Relaxed point defects in MgPSe3 (R-3)

Each is one defect in a periodic cell, named by the atoms that it adds and removes. Nearby atoms may have rearranged, and its site needn't be the most stable one. Unless it was free, the lattice is the bulk crystal's, which may come from another functional.

P in place of one Mg atom (Mg9P11Se30, charge -3), loosely relaxed in r2SCAN+rVV10:
50
Lattice="0 -7.3828 -6.7447 9.5905 -5.5371 0 -3.1968 -9.2285 6.7447" pbc="T T T"
Se 7.384 -13.038 -5.125
Se 4.433 -11.069 -5.099
Se 0.597 -9.673 -4.986
P 3.353 -9.065 -4.93
P 6.326 -14.807 -4.402
P 0.24 -7.789 -3.868
Mg 6.529 -11.017 -3.453
Mg 3.241 -12.786 -3.433
Mg -0.141 -11.144 -3.127
P 3.279 -9.197 -2.633
P 0.039 -3.705 -2.561
P 0.009 -14.774 -2.184
P 6.347 -14.765 -2.171
Se 2.14 -3.743 -1.857
Se 2.233 -10.989 -1.782
Se 8.603 -10.999 -1.794
Se 5.319 -9.255 -1.755
Se 2.183 -7.466 -1.845
Se 5.344 -12.888 -1.653
Se 8.639 -7.418 -1.686
Se 5.312 -5.515 -1.657
Se 5.173 -16.551 -1.567
Se 2.125 -14.694 -1.648
Se -1.099 -12.994 -1.48
Se -1.226 -9.335 -1.453
Se 4.311 -18.352 1.637
Se -2.035 -15.497 1.583
Se 1.062 -12.845 1.623
Se 1.514 -16.469 1.728
Se 4.367 -14.602 1.714
Se 1.023 -9.131 1.693
Se 4.201 -7.363 1.727
Se 1.001 -5.496 1.743
Se 7.437 -12.789 1.804
Se 4.227 -11.035 1.755
Se -2.202 -10.734 1.782
Se 7.201 -9.349 1.777
P 6.533 -18.377 1.929
P 3.166 -12.876 2.292
P -0.032 -7.315 2.342
Mg -0.025 -14.888 3.187
Mg -0.074 -11.051 3.315
Mg 3.37 -16.626 3.442
Mg 3.133 -9.188 3.417
Mg 6.387 -14.684 3.54
Mg 6.279 -11.039 3.582
P 3.124 -12.909 4.514
Se 2.062 -11.074 5.092
Se -0.991 -9.238 5.146
Se 5.234 -12.895 5.189

P in place of one Mg atom (Mg9P11Se30, charge +2, atomic moments summing to 0.7 μB), relaxed in r2SCAN+rVV10:
50
Lattice="0 -7.3828 -6.7447 9.5905 -5.5371 0 -3.1968 -9.2285 6.7447" pbc="T T T"
Se 7.574 -12.933 -5.063
Se 4.148 -11.038 -5.144
Se 1.01 -9.124 -5.033
P 3.193 -9.179 -4.488
Mg 3.164 -12.936 -3.373
Mg -0.009 -11.161 -3.412
Mg 6.326 -11.04 -3.409
P -0.022 -7.385 -3.395
P 6.383 -14.712 -2.32
P 3.153 -9.258 -2.28
P 0.033 -3.716 -2.266
Se -1.021 -9.14 -1.782
Se 5.405 -16.55 -1.663
Se 2.132 -14.793 -1.685
Se -1.062 -12.958 -1.657
Se 5.331 -12.899 -1.692
Se 8.57 -11.167 -1.734
Se 2.101 -11.065 -1.666
Se 5.251 -9.184 -1.65
Se 2.009 -7.399 -1.732
Se 8.509 -7.482 -1.629
Se 5.372 -5.516 -1.61
Se 2.124 -3.707 -1.634
Se 7.475 -12.941 1.633
Se -2.115 -11.167 1.647
Se 4.27 -11.111 1.648
Se 1.061 -9.228 1.625
Se 7.452 -9.245 1.618
Se 4.327 -7.298 1.592
Se 1.072 -5.584 1.622
Se 4.252 -18.45 1.659
Se 1.051 -16.597 1.653
Se -2.182 -14.844 1.717
Se 4.254 -14.762 1.656
Se 1.084 -12.902 1.682
P -0.005 -7.41 2.239
P 6.424 -7.409 2.218
P 6.356 -18.475 2.269
P 3.207 -12.932 2.277
Mg 3.208 -9.237 3.326
Mg 3.193 -16.577 3.376
Mg 6.398 -14.781 3.366
Mg 0.065 -14.733 3.402
Mg 0.041 -11.06 3.398
Mg 6.39 -11.117 3.368
P 3.219 -12.906 4.497
P 0.016 -7.395 4.458
Se 5.335 -12.947 5.089
Se 2.184 -11.068 5.104
Se -1.053 -9.216 5.074

P in place of one Mg atom (Mg9P11Se30, charge -2, atomic moments summing to 0.6 μB), loosely relaxed in r2SCAN+rVV10:
50
Lattice="0 -7.3828 -6.7447 9.5905 -5.5371 0 -3.1968 -9.2285 6.7447" pbc="T T T"
Se 7.44 -13.03 -5.131
Se 4.376 -11.126 -5.077
Se 0.778 -9.565 -5.05
P 3.334 -9.202 -4.679
P 6.368 -14.803 -4.416
P 0.276 -7.657 -3.828
Mg 3.234 -12.873 -3.363
Mg 6.544 -11.035 -3.44
Mg 6.493 -7.391 -3.312
Mg -0.085 -11.131 -3.194
P 0.017 -3.68 -2.596
P 3.285 -9.244 -2.432
P -0.007 -14.774 -2.192
P 6.384 -14.778 -2.189
Se 2.111 -3.707 -1.865
Se 8.616 -10.994 -1.804
Se 2.168 -7.471 -1.781
Se 5.377 -12.905 -1.657
Se 2.207 -11.036 -1.704
Se 5.35 -9.274 -1.674
Se 8.603 -7.413 -1.715
Se 5.304 -5.513 -1.668
Se 5.211 -16.566 -1.604
Se 2.114 -14.739 -1.634
Se -1.084 -12.972 -1.517
Se -1.174 -9.336 -1.505
Se 4.234 -18.328 1.639
Se -2.045 -15.369 1.636
Se 1.049 -12.857 1.621
Se 1.325 -16.57 1.704
Se 4.275 -14.652 1.683
Se 4.221 -11.045 1.719
Se -2.213 -10.716 1.741
Se 7.319 -9.305 1.746
Se 1.032 -9.135 1.681
Se 4.245 -7.371 1.709
Se 1.038 -5.505 1.747
Se 7.455 -12.779 1.762
P 6.47 -18.327 1.885
P 3.151 -12.882 2.271
P -0.024 -7.323 2.332
Mg -0.027 -14.845 3.255
Mg -0.092 -11.035 3.297
Mg 3.146 -9.201 3.403
Mg 6.354 -14.681 3.487
Mg 6.312 -11.037 3.524
P 3.126 -12.899 4.492
Se 2.06 -11.075 5.077
Se -1.035 -9.226 5.13
Se 5.235 -12.89 5.153

P in place of one Se atom (Mg10P11Se29, charge +1, atomic moments summing to 1 μB), relaxed in r2SCAN+rVV10:
50
Lattice="0 -7.3828 -6.7447 9.5905 -5.5371 0 -3.1968 -9.2285 6.7447" pbc="T T T"
Se 7.468 -12.927 -5.056
Se 4.202 -11.086 -5.142
Se 1.086 -9.259 -5.123
P 6.386 -14.766 -4.481
P 3.195 -9.24 -4.509
Mg 3.172 -12.931 -3.373
Mg 0 -11.095 -3.381
Mg 6.258 -11.111 -3.45
Mg 0.048 -7.508 -3.413
P 6.394 -14.761 -2.261
P 3.19 -9.25 -2.289
P 0.037 -3.657 -2.24
Se 5.337 -16.582 -1.652
Se 2.103 -14.786 -1.675
Se -1.067 -12.939 -1.658
Se 2.132 -11.065 -1.665
P 8.557 -10.995 -1.744
Se -1.08 -9.225 -1.652
Se 5.317 -9.24 -1.695
Se 2.167 -7.397 -1.675
Se 5.331 -5.522 -1.66
Se 5.345 -12.927 -1.65
Se 8.515 -7.409 -1.615
Se 2.138 -3.757 -1.633
Se 1.065 -16.651 1.625
Se 4.239 -14.754 1.644
Se 7.46 -12.907 1.646
Se 1.042 -9.225 1.65
Se 1.031 -5.571 1.63
Se 4.274 -18.47 1.701
Se -2.162 -14.777 1.687
Se 1.074 -12.899 1.665
Se -2.138 -11.119 1.684
Se 4.256 -11.098 1.657
Se 7.446 -9.212 1.661
Se 4.277 -7.366 1.658
P 6.392 -18.47 2.285
P 3.19 -12.922 2.261
P -0.02 -7.4 2.254
Mg 0.031 -14.783 3.334
Mg 6.378 -14.753 3.344
Mg 3.183 -16.593 3.364
Mg 0.022 -11.069 3.4
Mg 6.381 -11.081 3.383
Mg 3.191 -9.24 3.358
P 3.198 -12.924 4.479
P -0.012 -7.385 4.471
Se 5.312 -12.955 5.079
Se 2.15 -11.097 5.103
Se -1.085 -9.212 5.074

P in place of one Se atom (Mg10P11Se29, charge +3), loosely relaxed in r2SCAN+rVV10:
50
Lattice="0 -7.3828 -6.7447 9.5905 -5.5371 0 -3.1968 -9.2285 6.7447" pbc="T T T"
Se 7.509 -12.923 -5.207
Se 4.178 -11.123 -5.171
Se 1.102 -9.314 -5.106
P 6.288 -14.605 -4.542
P 3.218 -9.281 -4.505
Mg 6.268 -11.133 -3.632
Mg 0.088 -7.482 -3.52
Mg 3.172 -12.952 -3.36
Mg 0.142 -11.154 -3.313
P 6.416 -14.722 -2.321
P 3.088 -9.271 -2.248
P 0.162 -4.174 -2.239
Se -1.045 -9.17 -1.769
Se 5.416 -9.169 -1.825
Se 5.329 -16.519 -1.697
Se 2.095 -14.811 -1.7
Se -1.058 -12.93 -1.693
Se 5.412 -12.853 -1.737
Se 5.398 -5.606 -1.726
Se 2.25 -3.787 -1.668
Se 2.185 -11.114 -1.559
Se 2.155 -7.408 -1.642
Se 8.551 -7.969 -1.252
P 7.42 -9.742 -0.437
Se 7.513 -12.779 1.537
Se 1.023 -16.68 1.586
Se -2.123 -14.789 1.632
Se 4.308 -14.75 1.563
Se 1.119 -12.927 1.615
Se 1.044 -9.227 1.594
Se 4.23 -7.331 1.551
Se 1.079 -5.545 1.606
Se 4.325 -18.457 1.732
Se -2.112 -11.151 1.724
Se 4.309 -11.109 1.681
Se 7.315 -9.228 1.795
P 3.221 -12.943 2.224
P 0.021 -7.383 2.201
P 6.438 -18.508 2.356
Mg 6.505 -14.606 3.117
Mg 3.177 -16.499 3.168
Mg 0.062 -14.782 3.316
Mg 3.162 -9.258 3.327
Mg 0.062 -11.101 3.374
Mg 6.312 -11.227 3.527
P 3.228 -12.98 4.448
P -0.018 -7.391 4.424
Se -1.087 -9.224 5.009
Se 5.344 -13.136 5.071
Se 2.212 -11.145 5.098

P in place of one Se atom (Mg10P11Se29, charge -3), loosely relaxed in r2SCAN+rVV10:
50
Lattice="0 -7.3828 -6.7447 9.5905 -5.5371 0 -3.1968 -9.2285 6.7447" pbc="T T T"
Se 7.473 -12.918 -5.034
Se 4.364 -10.959 -4.969
Se 1.117 -9.066 -4.963
P 3.226 -9.186 -4.354
Mg 3.183 -12.877 -3.385
Mg 0.057 -11.069 -3.407
Mg 6.412 -7.402 -3.251
Mg 3.157 -5.523 -3.276
Mg 6.517 -11.051 -3.223
Mg -0.03 -7.26 -3.208
P 6.382 -14.792 -2.285
P -0.062 -3.801 -2.218
P 3.206 -9.206 -2.133
Se 2.053 -14.774 -1.887
Se -1.018 -12.979 -1.876
Se 5.309 -16.632 -1.744
Se 5.306 -12.983 -1.662
Se -1.101 -9.281 -1.661
Se 8.584 -7.379 -1.682
Se 2.108 -3.635 -1.706
Se 2.161 -11.04 -1.58
P 8.547 -11.034 -1.59
Se 5.338 -9.246 -1.551
Se 5.32 -5.515 -1.583
Se 2.123 -7.373 -1.53
Se -2.155 -11.123 1.615
Se 7.472 -9.192 1.62
P -0.008 -7.37 1.604
Se 4.292 -7.346 1.647
Se 4.263 -18.451 1.71
Se -2.148 -14.757 1.685
Se 4.162 -14.826 1.696
Se 1.05 -13.009 1.695
Se 7.2 -12.989 1.687
Se 4.228 -11.165 1.676
Se 1.128 -9.47 1.665
Se 1.261 -5.242 1.707
Se 1.083 -16.586 1.798
P 6.402 -7.386 2.241
P 6.39 -18.455 2.302
P 3.159 -12.972 2.307
Mg 6.408 -14.792 3.336
Mg -0.022 -11.067 3.331
Mg 6.417 -11.14 3.313
Mg 3.132 -9.246 3.289
P 0.007 -7.36 3.94
P 3.185 -12.927 4.53
Se -1.008 -9.131 4.876
Se 5.288 -12.958 5.121
Se 2.135 -11.103 5.122

P in place of one Se atom (Mg10P11Se29, charge +2, atomic moments summing to 0.5 μB), loosely relaxed in r2SCAN+rVV10:
50
Lattice="0 -7.3828 -6.7447 9.5905 -5.5371 0 -3.1968 -9.2285 6.7447" pbc="T T T"
Se 4.209 -11.114 -5.159
Se 1.065 -9.337 -5.194
Se 7.444 -12.913 -5.051
P 3.17 -9.281 -4.557
P 6.345 -14.729 -4.453
Mg 0.045 -7.619 -3.524
Mg 0.005 -11.137 -3.368
Mg 6.195 -11.129 -3.437
Mg 3.172 -12.95 -3.346
P 3.109 -9.251 -2.333
P 6.379 -14.757 -2.239
P 0.265 -3.693 -2.188
Se 2.083 -14.84 -1.705
Se -1.061 -12.979 -1.666
Se 2.105 -11.071 -1.664
Se -1.082 -9.205 -1.678
Se 5.24 -9.241 -1.746
Se 2.098 -7.397 -1.734
Se 5.346 -5.571 -1.67
Se 5.307 -16.582 -1.643
Se 5.348 -12.908 -1.625
Se 2.33 -3.722 -1.604
Se 8.435 -7.62 -1.417
P 8.207 -9.88 -0.945
Se 7.511 -12.787 1.526
Se 1.012 -16.683 1.551
Se 4.242 -14.826 1.629
Se 1.109 -12.94 1.633
Se 1.062 -9.23 1.58
Se 4.261 -7.356 1.641
Se 1.081 -5.565 1.618
Se -2.159 -14.794 1.724
Se -2.102 -11.164 1.673
Se 4.304 -11.155 1.655
Se 4.3 -18.502 1.81
Se 7.395 -9.223 1.753
P 3.216 -12.97 2.242
P 0.018 -7.395 2.192
P 6.421 -18.491 2.342
Mg 6.478 -14.612 3.089
Mg 3.075 -16.605 3.289
Mg 0.056 -14.819 3.297
Mg 0.109 -11.069 3.344
Mg 3.209 -9.254 3.309
Mg 6.358 -11.135 3.464
P -0.021 -7.413 4.414
P 3.23 -12.978 4.462
Se -1.108 -9.251 4.972
Se 5.353 -13.108 5.051
Se 2.238 -11.123 5.091

P in place of one Se atom (Mg10P11Se29, charge -2, atomic moments summing to 0.6 μB), loosely relaxed in r2SCAN+rVV10:
50
Lattice="0 -7.3828 -6.7447 9.5905 -5.5371 0 -3.1968 -9.2285 6.7447" pbc="T T T"
Se 7.467 -12.929 -5.057
Se 4.325 -10.988 -5.006
Se 1.107 -9.11 -5.002
P 3.216 -9.196 -4.389
Mg 3.194 -12.881 -3.389
Mg 0.038 -11.06 -3.418
Mg 6.516 -11.051 -3.254
Mg 6.419 -7.407 -3.276
Mg 3.154 -5.525 -3.304
Mg -0.03 -7.263 -3.238
P 6.385 -14.789 -2.288
P 3.207 -9.206 -2.172
P -0.064 -3.803 -2.223
Se 2.083 -14.771 -1.81
Se -1.028 -12.957 -1.804
Se 5.311 -16.624 -1.724
Se 5.316 -12.978 -1.666
Se -1.098 -9.279 -1.672
Se 8.576 -7.385 -1.682
Se 2.107 -3.652 -1.699
Se 2.144 -11.043 -1.618
P 8.54 -11.038 -1.611
Se 5.331 -9.257 -1.577
Se 2.123 -7.382 -1.562
Se 5.326 -5.506 -1.618
Se -2.15 -11.116 1.625
Se 4.238 -11.141 1.645
Se 7.461 -9.199 1.616
Se 4.286 -7.351 1.644
Se 4.269 -18.445 1.682
Se -2.145 -14.752 1.661
Se 4.194 -14.803 1.669
Se 1.064 -12.974 1.675
Se 7.305 -12.951 1.674
Se 1.1 -9.376 1.654
Se 1.185 -5.365 1.676
Se 1.081 -16.599 1.763
P -0.002 -7.373 1.906
P 6.4 -7.384 2.24
P 6.387 -18.461 2.299
P 3.174 -12.957 2.275
Mg 6.397 -14.798 3.337
Mg -0.028 -11.082 3.343
Mg 6.402 -11.102 3.324
Mg 3.166 -9.241 3.301
P 0.005 -7.374 4.174
P 3.193 -12.922 4.495
Se -1.031 -9.162 4.961
Se 5.302 -12.94 5.084
Se 2.141 -11.093 5.087

Se in place of one Mg atom (Mg9P10Se31, charge +2), relaxed in r2SCAN+rVV10:
50
Lattice="0 -7.3828 -6.7447 9.5905 -5.5371 0 -3.1968 -9.2285 6.7447" pbc="T T T"
Se 7.484 -12.928 -5.11
Se 4.174 -11.05 -5.136
Se 1.049 -9.217 -5.092
P 3.209 -9.196 -4.491
Mg 3.164 -12.938 -3.367
Mg -0.007 -11.175 -3.416
Mg 6.33 -11.037 -3.421
Se -0.006 -7.377 -3.379
P 6.359 -14.74 -2.314
P 3.178 -9.258 -2.28
P 0.031 -3.682 -2.271
Se 5.361 -16.567 -1.667
Se 2.124 -14.8 -1.693
Se -1.054 -12.96 -1.668
Se 5.344 -12.906 -1.69
Se 2.103 -11.05 -1.66
Se 8.504 -11.074 -1.684
Se -1.07 -9.25 -1.719
Se 5.275 -9.201 -1.661
Se 2.131 -7.371 -1.668
Se 8.526 -7.443 -1.631
Se 5.381 -5.509 -1.618
Se 2.122 -3.715 -1.641
Se 4.266 -18.446 1.644
Se 1.055 -16.608 1.64
Se 4.256 -14.757 1.649
Se 7.476 -12.92 1.627
Se -2.113 -11.139 1.643
Se 4.28 -11.104 1.643
Se 1.047 -9.233 1.617
Se 7.446 -9.234 1.613
Se 4.3 -7.311 1.579
Se 1.076 -5.59 1.623
Se -2.119 -14.766 1.664
Se 1.096 -12.9 1.676
P -0.007 -7.412 2.236
P 6.394 -7.416 2.216
P 6.365 -18.447 2.265
P 3.217 -12.922 2.27
Mg 6.402 -14.756 3.349
Mg 3.191 -9.243 3.315
Mg 3.203 -16.575 3.369
Mg 0.083 -14.728 3.384
Mg 0.036 -11.06 3.395
Mg 6.389 -11.107 3.37
P 3.231 -12.9 4.49
P 0.007 -7.405 4.455
Se 5.345 -12.938 5.085
Se 2.178 -11.075 5.099
Se -1.062 -9.222 5.073

Se in place of one Mg atom (Mg9P10Se31, charge -2), relaxed in r2SCAN+rVV10:
50
Lattice="0 -7.3828 -6.7447 9.5905 -5.5371 0 -3.1968 -9.2285 6.7447" pbc="T T T"
Se 1.282 -9.349 -5.129
Se 4.499 -11.11 -4.924
P 6.512 -14.618 -4.465
P 3.312 -9.305 -4.426
Se 8.177 -13.005 -4.058
Mg 3.065 -5.648 -3.505
Mg 3.264 -12.906 -3.291
Mg 0.047 -10.91 -3.294
Mg 6.456 -7.431 -3.332
Mg 6.556 -11.101 -3.076
P 0.087 -3.719 -2.25
P 6.391 -14.832 -2.173
P 0.01 -14.739 -2.225
P 3.264 -9.185 -2.208
Se 5.242 -5.505 -1.835
Se 2.233 -3.713 -1.758
Se 2.176 -7.41 -1.664
Se 8.649 -7.386 -1.665
Se 5.293 -16.668 -1.606
Se 2.109 -14.774 -1.601
Se -1.03 -12.901 -1.63
Se 2.199 -11.028 -1.608
Se 5.389 -9.212 -1.563
Se 5.318 -13.005 -1.508
Se -1.145 -9.317 -1.454
Se 8.697 -10.978 -1.435
Se 6.97 -5.699 0.585
Se -2.139 -14.727 1.529
Se 1.095 -12.906 1.606
Se 1.155 -16.693 1.677
Se 4.281 -14.754 1.663
Se 7.511 -12.847 1.703
Se -2.141 -11.074 1.658
Se 4.274 -11.067 1.653
Se 1.084 -9.16 1.681
Se 7.523 -9.139 1.736
Se 4.315 -18.513 1.767
Se 4.278 -7.403 1.846
Se 1.091 -5.481 1.755
P 3.206 -12.91 2.205
P 6.453 -18.499 2.271
P 0.041 -7.324 2.306
Mg -0.001 -11.063 3.327
Mg 6.428 -14.761 3.357
Mg 6.428 -10.984 3.381
Mg 3.227 -9.213 3.427
P 3.183 -12.907 4.409
Se 5.294 -12.913 5.027
Se 2.128 -11.1 5.065
Se -1.051 -9.198 5.086

Se in place of one Mg atom (Mg9P10Se31, charge -4), loosely relaxed in r2SCAN+rVV10:
50
Lattice="0 -7.3828 -6.7447 9.5905 -5.5371 0 -3.1968 -9.2285 6.7447" pbc="T T T"
Se 7.249 -12.99 -5.265
Se 4.483 -11.034 -4.842
P 6.366 -14.722 -4.406
P 3.148 -9.255 -4.428
Se 0.646 -8.078 -3.78
Mg 2.684 -5.835 -3.475
Mg 3.221 -12.825 -3.367
Mg 0.078 -10.633 -3.389
Mg 6.695 -11.233 -3.298
Mg 6.422 -7.353 -3.215
P -0.049 -14.656 -2.283
Se -0.482 -6.311 -2.294
P -0.173 -3.852 -2.154
P 6.357 -14.811 -2.142
P 3.413 -9.227 -2.126
Se 2.081 -3.807 -1.905
Se 5.15 -16.616 -1.666
Se 2.065 -14.707 -1.693
Se -0.979 -12.751 -1.738
Se 8.586 -7.165 -1.719
Se 5.178 -5.436 -1.716
Se 5.333 -12.957 -1.585
Se 2.183 -11.025 -1.63
Se 5.577 -9.378 -1.586
Se -1.299 -9.505 -1.287
Se 2.647 -7.43 -1.229
Se 1.538 -2.364 0.894
Se -2.174 -14.378 1.295
Se 0.992 -12.88 1.64
Se 4.22 -18.393 1.747
Se 4.157 -14.664 1.671
Se 7.427 -12.795 1.693
Se 4.196 -11.022 1.696
Se 0.954 -9.182 1.684
Se 1.016 -5.429 1.654
Se 1.056 -16.623 1.785
Se -2.286 -10.91 1.755
Se 7.467 -9.161 1.762
Se 4.222 -7.424 1.806
P 3.082 -12.848 2.25
P -0.031 -7.292 2.253
P 6.337 -18.371 2.357
Mg 6.301 -14.649 3.396
Mg -0.17 -11.071 3.362
Mg 6.374 -10.965 3.432
Mg 3.084 -9.217 3.397
P 3.093 -12.875 4.466
Se 5.213 -12.794 5.082
Se 1.996 -11.052 5.07
Se -1.138 -9.066 5.104

Se in place of one Mg atom (Mg9P10Se31, charge +1, atomic moments summing to 0.7 μB), relaxed in r2SCAN+rVV10:
50
Lattice="0 -7.3828 -6.7447 9.5905 -5.5371 0 -3.1968 -9.2285 6.7447" pbc="T T T"
Se 7.271 -12.946 -5.341
Se 4.146 -11.017 -5.146
Se 1.042 -9.158 -5.06
P 3.186 -9.176 -4.435
Mg 6.353 -11.106 -3.528
Mg 3.165 -12.928 -3.405
Mg 0.005 -11.107 -3.429
Mg 6.388 -7.377 -3.335
Se -0.02 -7.302 -3.344
Mg 3.242 -5.546 -3.315
P 6.385 -14.729 -2.38
P 0.028 -3.679 -2.266
P 3.236 -9.25 -2.213
Se 5.394 -16.558 -1.696
Se 2.126 -14.785 -1.691
Se -1.046 -12.934 -1.686
Se 5.355 -12.908 -1.746
Se 2.123 -11.065 -1.667
Se 8.495 -11.065 -1.695
Se 5.374 -9.326 -1.716
Se -1.055 -9.203 -1.748
Se 8.55 -7.423 -1.628
Se 5.348 -5.497 -1.628
Se 2.115 -3.721 -1.625
Se 2.392 -7.399 -1.439
Se 4.289 -18.433 1.631
Se 7.463 -12.929 1.63
Se 4.258 -11.122 1.644
Se 1.019 -9.252 1.634
Se 7.44 -9.234 1.599
Se 4.224 -7.42 1.619
Se 1.042 -5.583 1.618
Se 1.055 -16.598 1.683
Se -2.12 -14.764 1.692
Se 4.245 -14.777 1.668
Se 1.08 -12.914 1.701
Se -2.1 -11.123 1.664
P 6.355 -7.399 2.139
P -0.017 -7.414 2.237
P 6.381 -18.442 2.269
P 3.202 -12.939 2.276
Mg 6.397 -11.084 3.342
Mg 3.189 -9.257 3.335
Mg 6.402 -14.755 3.355
Mg 0.032 -11.072 3.425
P 3.226 -12.907 4.494
P 0.014 -7.384 4.455
Se 5.344 -12.926 5.079
Se 2.184 -11.072 5.111
Se -1.058 -9.198 5.084

Se in place of one Mg atom (Mg9P10Se31, charge -1, atomic moments summing to 0.7 μB), relaxed in r2SCAN+rVV10:
50
Lattice="0 -7.3828 -6.7447 9.5905 -5.5371 0 -3.1968 -9.2285 6.7447" pbc="T T T"
Se 1.241 -9.355 -5.087
Se 4.429 -11.112 -4.939
P 6.541 -14.697 -4.431
P 3.293 -9.281 -4.41
Se 8.219 -13.028 -4.142
Mg 3.049 -5.637 -3.478
Mg 3.268 -12.916 -3.253
Mg 0.071 -10.977 -3.257
Mg 6.422 -7.403 -3.34
Mg 6.526 -11.029 -3.109
P 0.019 -14.751 -2.225
P 6.438 -14.837 -2.154
P 3.256 -9.178 -2.189
P 0.062 -3.712 -2.238
Se 5.23 -5.481 -1.798
Se 8.629 -7.352 -1.703
Se 2.201 -3.702 -1.734
Se 5.304 -16.653 -1.622
Se 2.122 -14.789 -1.599
Se -1.029 -12.923 -1.612
Se 2.221 -11.033 -1.582
Se 5.383 -9.196 -1.561
Se 2.174 -7.404 -1.638
Se 5.385 -12.982 -1.543
Se 8.658 -10.988 -1.469
Se -1.096 -9.311 -1.468
Se 7.023 -5.707 0.557
Se -2.202 -14.755 1.579
Se 1.082 -12.909 1.619
Se -2.137 -11.097 1.64
Se 4.286 -18.491 1.748
Se 1.122 -16.677 1.675
Se 4.269 -14.747 1.654
Se 7.525 -12.845 1.689
Se 4.282 -11.073 1.657
Se 1.092 -9.169 1.671
Se 7.555 -9.179 1.722
Se 4.327 -7.362 1.822
Se 1.122 -5.506 1.757
P 3.198 -12.907 2.21
P 6.419 -18.482 2.277
P 0.052 -7.338 2.304
Mg 6.439 -14.738 3.316
Mg 0.002 -11.06 3.334
Mg 6.438 -11.012 3.39
Mg 3.228 -9.209 3.403
P 3.181 -12.891 4.416
Se 5.295 -12.925 5.035
Se 2.133 -11.082 5.068
Se -1.058 -9.202 5.075

Se in place of one Mg atom (Mg9P10Se31, charge -3, atomic moments summing to 0.6 μB), relaxed in r2SCAN+rVV10:
50
Lattice="0 -7.3828 -6.7447 9.5905 -5.5371 0 -3.1968 -9.2285 6.7447" pbc="T T T"
Se 1.299 -9.359 -5.147
Se 4.532 -11.138 -4.965
P 6.437 -14.559 -4.455
P 3.33 -9.343 -4.445
Se 8.273 -12.937 -4.139
Mg 3.098 -5.648 -3.478
Mg 3.286 -12.963 -3.338
Mg 0.002 -10.866 -3.303
Mg 6.473 -7.44 -3.316
Mg 6.597 -11.166 -3.119
P 6.383 -14.872 -2.175
P -0.007 -14.732 -2.213
P 3.28 -9.214 -2.228
P 0.091 -3.72 -2.235
Se 5.272 -5.514 -1.822
Se 2.199 -11.052 -1.65
Se 2.188 -7.437 -1.686
Se 2.239 -3.715 -1.735
Se 2.088 -14.769 -1.578
Se -1.039 -12.887 -1.631
Se 5.405 -9.249 -1.585
Se 8.651 -7.377 -1.634
Se 5.256 -16.693 -1.537
Se 5.316 -13.015 -1.529
Se 8.699 -10.972 -1.418
Se -1.155 -9.351 -1.409
Se 7.065 -5.595 0.526
Se -2.04 -14.654 1.507
Se 1.086 -12.917 1.624
Se 4.237 -11.044 1.642
Se 1.169 -16.713 1.688
Se 4.278 -14.755 1.659
Se 7.49 -12.836 1.712
Se -2.146 -11.047 1.692
Se 1.031 -9.187 1.713
Se 4.339 -18.505 1.778
Se 7.488 -9.103 1.755
Se 4.15 -7.5 1.818
Se 1.061 -5.484 1.769
P 3.208 -12.901 2.199
P 6.478 -18.488 2.285
P 0.016 -7.33 2.318
Mg 6.416 -14.745 3.367
Mg -0.016 -11.066 3.353
Mg 6.405 -10.924 3.37
Mg 3.211 -9.222 3.466
P 3.199 -12.907 4.401
Se 5.32 -12.87 4.978
Se 2.123 -11.118 5.078
Se -1.071 -9.191 5.106

Se in place of one Mg atom (Mg9P10Se31, charge -5, atomic moments summing to 0.6 μB), loosely relaxed in r2SCAN+rVV10:
50
Lattice="0 -7.3828 -6.7447 9.5905 -5.5371 0 -3.1968 -9.2285 6.7447" pbc="T T T"
Se 7.096 -12.937 -5.319
Se 4.497 -11.012 -4.87
P 6.373 -14.702 -4.389
P 3.101 -9.303 -4.415
Se 0.386 -8.083 -3.847
Mg 3.239 -12.798 -3.381
Mg 0.147 -10.624 -3.363
Mg 2.159 -6.187 -3.409
Mg 6.683 -11.184 -3.274
Mg 6.369 -7.358 -3.189
P -0.02 -14.668 -2.295
Se -0.54 -6.338 -2.28
P 6.392 -14.799 -2.112
P 3.571 -9.252 -2.149
P -0.134 -3.761 -2.131
Se 2.137 -3.888 -2.016
Se 5.178 -16.608 -1.652
Se 2.088 -14.717 -1.7
Se -0.94 -12.757 -1.735
Se 8.623 -7.123 -1.747
Se 5.194 -5.417 -1.72
Se 5.339 -12.958 -1.568
Se 2.258 -11.025 -1.633
Se 5.758 -9.395 -1.458
Se -1.286 -9.539 -1.221
Se 2.728 -7.499 -1.179
Se 1.42 -2.394 0.872
Se -2.238 -14.336 1.252
Se 1.06 -12.803 1.56
Se 1.029 -5.375 1.639
Se 4.168 -14.659 1.669
Se 7.459 -12.766 1.694
Se 4.266 -11.008 1.711
Se -2.272 -10.898 1.743
Se 0.97 -9.195 1.684
Se 4.193 -18.338 1.754
Se 0.939 -16.594 1.839
Se 7.504 -9.132 1.804
Se 4.224 -7.442 1.853
P 3.109 -12.825 2.225
P 0.009 -7.285 2.243
P 6.314 -18.337 2.361
Mg -0.139 -11.104 3.334
Mg 6.328 -14.619 3.354
Mg 6.41 -10.942 3.443
Mg 3.108 -9.236 3.406
P 3.113 -12.881 4.446
Se 5.24 -12.784 5.06
Se 2.02 -11.054 5.057
Se -1.122 -9.075 5.087
